Relaxed surfaces of NiPt4S5 (P42/mmc)

Miller indices refer to the conventional cell with roughly a = 3.5 Å, c = 30.2 Å. A slab's termination, or an adsorbate's site, needn't be the most stable one. Unless it was free, the lattice is the bulk crystal's, which may come from another functional.

A (001) slab (4 Ni, 16 Pt and 20 S atoms), relaxed in r2SCAN:
40
Lattice="3.4544 0 0 0 6.9089 0 0 0 44.5276" pbc="T T F"
S 0.015 3.624 8.432
S 0.016 6.714 8.432
Ni 0.598 1.715 9.02
Pt 1.761 3.686 10.027
Pt 1.761 6.653 10.027
S 0.032 3.495 11.589
S 0.033 6.844 11.589
Pt 0.004 1.715 13.103
Pt 0.013 5.169 13.171
S 3.45 0.016 14.676
S 3.45 3.413 14.676
Pt 1.723 0.029 16.218
Pt 1.723 3.402 16.217
S 3.45 3.435 17.76
S 3.45 6.903 17.76
Pt 3.449 1.715 19.305
Pt 3.449 5.169 19.295
S 3.449 3.446 20.85
S 3.449 6.892 20.85
Ni 1.722 3.445 22.251
Ni 1.722 6.9 22.251
S 3.449 3.444 23.652
S 3.449 6.908 23.652
Pt 3.449 1.722 25.207
Pt 3.449 5.176 25.197
S 3.448 3.456 26.743
S 3.448 6.896 26.743
Pt 1.721 3.489 28.285
Pt 1.721 6.862 28.285
S 3.448 3.477 29.827
S 3.448 6.874 29.827
Pt 3.431 1.721 31.331
Pt 3.439 5.176 31.399
S 3.411 0.047 32.913
S 3.411 3.396 32.913
Pt 1.683 0.238 34.475
Pt 1.683 3.205 34.475
Ni 2.845 5.176 35.482
S 3.428 0.176 36.071
S 3.428 3.266 36.071

A (001) slab (4 Ni, 16 Pt and 20 S atoms), relaxed in r2SCAN with the first 28 atoms held:
40
Lattice="4.8853 0 0 0 4.8853 0 0 0 43.1264" pbc="T T F"
S 0 0 11.602
S 2.443 2.443 11.602
Pt 3.664 1.221 13.144
Pt 1.221 3.664 13.144
S 0 0 14.687
S 2.443 2.443 14.687
Pt 1.221 1.221 16.23
Pt 3.664 3.664 16.23
S 0 0 17.772
S 2.443 2.443 17.772
Pt 3.664 1.221 19.312
Pt 1.221 3.664 19.312
S 0 0 20.863
S 2.443 2.443 20.863
Ni 1.221 1.221 22.264
Ni 3.664 3.664 22.264
S 0 0 23.665
S 2.443 2.443 23.665
Pt 3.664 1.221 25.215
Pt 1.221 3.664 25.215
S 0 0 26.756
S 2.443 2.443 26.756
Pt 1.221 1.221 28.298
Pt 3.664 3.664 28.298
S 0 0 29.841
S 2.443 2.443 29.841
Pt 3.664 1.221 31.383
Pt 1.221 3.664 31.383
Ni 3.651 1.209 7.499
Ni 0.357 2.799 8.324
S 2.411 2.501 8.464
S 0.058 4.854 8.464
Pt 1.343 1.107 10.064
Pt 3.55 3.785 10.064
S 2.406 2.478 32.935
S 0.036 4.849 32.935
Pt 1.221 1.221 34.457
Pt 3.664 3.664 34.457
S 2.014 2.87 35.963
S 0.428 4.457 35.963

A (105) slab (8 Ni, 32 Pt and 40 S atoms), relaxed in r2SCAN:
80
Lattice="3.4544 0 0 0 34.8838 0 0 0 24.8375" pbc="T T F"
S 0 0.441 7.053
S 0 7.588 7.191
S 0 21.402 7.314
S 0 28.464 7.25
S 0 14.231 7.519
Pt 0 33.219 7.835
Pt 1.727 1.754 7.858
Pt 0 5.452 7.877
Ni 1.727 29.667 7.965
Pt 1.727 8.824 8.122
Pt 0 19.301 8.098
Pt 1.727 22.711 8.13
Pt 0 26.373 8.061
Pt 1.727 15.596 8.233
Ni 0 12.3 8.318
S 0 3.172 8.483
S 0 30.957 8.501
S 0 10.19 8.848
S 0 17.045 8.787
S 0 24.127 8.751
S 0 33.655 10.014
S 0 5.859 10.067
S 0 26.822 10.243
S 0 19.769 10.275
S 0 12.691 10.374
Pt 1.727 0.149 10.653
Pt 0 3.664 10.762
Pt 1.727 7.22 10.757
Ni 1.727 28.087 10.783
Pt 0 31.485 10.778
Pt 1.727 21.149 10.917
Ni 0 10.611 11.013
Pt 1.727 14.084 11.001
Pt 0 17.599 11.05
Pt 0 24.65 11.02
S 0 1.464 11.483
S 0 29.287 11.517
S 0 8.52 11.646
S 0 15.414 11.787
S 0 22.458 11.76
S 0 4.076 13.05
S 0 31.916 13.078
S 0 10.971 13.192
S 0 25.087 13.321
S 0 18.026 13.354
Pt 0 1.891 13.788
Pt 1.727 5.406 13.837
Ni 0 8.879 13.825
Pt 0 29.724 13.817
Pt 1.727 33.225 13.921
Pt 1.727 12.27 14.081
Pt 0 15.826 14.076
Pt 0 22.889 14.06
Ni 1.727 26.287 14.054
Pt 1.727 19.341 14.184
S 0 6.799 14.464
S 0 27.552 14.594
S 0 34.605 14.563
S 0 13.631 14.771
S 0 20.719 14.824
S 0 9.3 15.989
S 0 2.445 16.051
S 0 30.247 16.087
S 0 23.417 16.337
S 0 16.318 16.355
Ni 0 7.19 16.52
Pt 1.727 3.894 16.605
Pt 0 0.19 16.74
Pt 1.727 10.666 16.716
Pt 1.727 31.662 16.708
Pt 0 28.001 16.776
Ni 1.727 24.707 16.872
Pt 0 14.038 16.96
Pt 1.727 17.736 16.979
Pt 0 21.154 17.003
S 0 5.259 17.319
S 0 32.972 17.524
S 0 11.902 17.647
S 0 25.91 17.587
S 0 19.049 17.784
